Relaxed crystal structures

Cd8Sn8Sb4As12Br (P2), no spin, relaxed in r2SCAN+rVV10:
{"group": "P2", "cell": {"a": 13.828, "b": 12.661, "c": 6.153, "beta": 115.38}, "sites": [["Cd", "2e", 0.1454, 0, 0.8916], ["Cd", "2e", 0.1352, 0.514, 0.8763], ["Cd", "2e", 0.6226, 0.2638, 0.859], ["Cd", "2e", 0.6321, 0.7642, 0.87], ["Sn", "2e", 0.1376, 0.2614, 0.4003], ["Sn", "2e", 0.1274, 0.7412, 0.388], ["Sn", "2e", 0.625, 0.5043, 0.3819], ["Sn", "2e", 0.6243, 1.0006, 0.3869], ["Sb", "1a", 0, 0.3904, 0], ["Sb", "1a", 0, 0.8663, 0], ["Sb", "1c", 0.5, 0.6363, 0], ["Sb", "1c", 0.5, 0.1283, 0], ["As", "1b", 0, 0.1372, 0.5], ["As", "1b", 0, 0.6223, 0.5], ["As", "1d", 0.5, 0.3856, 0.5], ["As", "1d", 0.5, 0.8785, 0.5], ["As", "2e", 0.2587, 0.3848, 0.764], ["As", "2e", 0.2513, 0.8749, 0.7321], ["As", "2e", 0.7458, 0.6288, 0.7402], ["As", "2e", 0.7377, 0.1324, 0.7313], ["Br", "1a", 0, 0.1234, 0]]}

SnC (F-43m), relaxed in r2SCAN+rVV10:
{"group": "F-43m", "cell": {"a": 5.036}, "sites": [["Sn", "4a", 0, 0, 0], ["C", "4c", 0.25, 0.25, 0.25]]}
